Relaxed point defects in AgTa2F12 (P-1)

Each is one defect in a periodic cell, named by the atoms that it adds and removes. Nearby atoms may have rearranged, and its site needn't be the most stable one. Unless it was free, the lattice is the bulk crystal's, which may come from another functional.

One Ag vacancy (Ag5F72Ta12, net moment 5 μB), relaxed in r2SCAN+rVV10:
89
Lattice="5.3079 -9.96 0.147 -2.5423 -7.1438 -8.4317 4.5288 -4.584 -16.9549" pbc="T T T"
F 6.434 -19.945 -24.323
F 3.812 -15.174 -24.181
F 5.715 -17.513 -23.704
F 3.014 -12.802 -23.484
Ta 7.252 -18.773 -23.134
Ta 4.585 -13.679 -22.995
F 6.325 -19.245 -21.613
F 3.856 -14.391 -21.452
F 5.625 -16.691 -20.717
F 3.017 -11.686 -20.655
F 6.361 -14.004 -20.009
F 3.821 -9.048 -19.805
Ta 4.877 -17.418 -19.212
F 8.392 -16.418 -19.205
Ta 2.18 -12.403 -19.181
F 5.765 -11.431 -19.169
F 6.412 -18.428 -18.727
F 3.755 -13.324 -18.636
F 5.688 -16.101 -17.96
F 2.952 -11.009 -17.873
F 6.512 -13.283 -17.449
F 3.73 -8.275 -17.348
Ag 4.938 -14.486 -16.812
Ag 2.149 -9.449 -16.835
F 5.579 -10.73 -16.263
F 8.091 -15.758 -16.212
F 3.304 -15.663 -16.205
F 0.582 -10.617 -16.246
F 1.357 -7.948 -15.787
F 4.109 -12.869 -15.7
F 3.336 -10.518 -14.976
F 5.908 -15.522 -14.871
F 1.354 -12.549 -14.558
F 3.669 -7.663 -14.588
Ta 2.3 -6.394 -14.644
F 3.999 -17.618 -14.499
F 6.384 -12.604 -14.525
Ta 4.881 -11.508 -14.474
F 5.743 -10.067 -13.695
F 0.78 -10.007 -13.676
F 3.092 -5.017 -13.71
F 3.371 -15.008 -13.638
F 1.43 -7.203 -13.194
F 4.084 -12.192 -12.97
F 3.21 -9.496 -12.27
F 5.864 -14.484 -12.046
F 6.514 -11.681 -11.564
F 3.924 -6.68 -11.602
F 4.202 -16.671 -11.529
F 1.551 -11.621 -11.545
Ta 2.414 -10.18 -10.765
F 3.625 -14.025 -10.652
F 0.91 -9.083 -10.715
F 5.941 -9.138 -10.682
F 3.295 -4.07 -10.741
Ta 4.995 -15.294 -10.595
F 1.387 -6.166 -10.369
F 3.958 -11.169 -10.263
F 5.937 -13.739 -9.453
F 3.185 -8.819 -9.54
F 6.713 -11.071 -8.994
F 1.716 -10.958 -8.977
F 3.99 -6.025 -9.035
F -0.797 -5.93 -9.027
Ag 5.145 -12.238 -8.404
Ag 2.357 -7.201 -8.427
F 3.564 -13.412 -7.891
F 0.782 -8.405 -7.791
F 4.343 -10.679 -7.367
F 1.607 -5.587 -7.279
F 3.54 -8.364 -6.604
F 0.882 -3.26 -6.513
F 1.529 -10.257 -6.071
Ta 5.114 -9.285 -6.059
F -1.098 -5.27 -6.034
Ta 2.417 -4.27 -6.028
F 3.473 -12.639 -5.435
F 0.933 -7.684 -5.231
F 4.277 -10.002 -4.584
F 1.669 -4.997 -4.522
F 3.439 -7.297 -3.788
F 0.969 -2.443 -3.626
Ta 2.709 -8.009 -2.245
Ta 0.042 -2.915 -2.105
F 4.28 -8.886 -1.755
F 1.579 -4.175 -1.536
F 3.482 -6.514 -1.059
F 0.86 -1.743 -0.916
Ag 2.654 -4.98 0.074
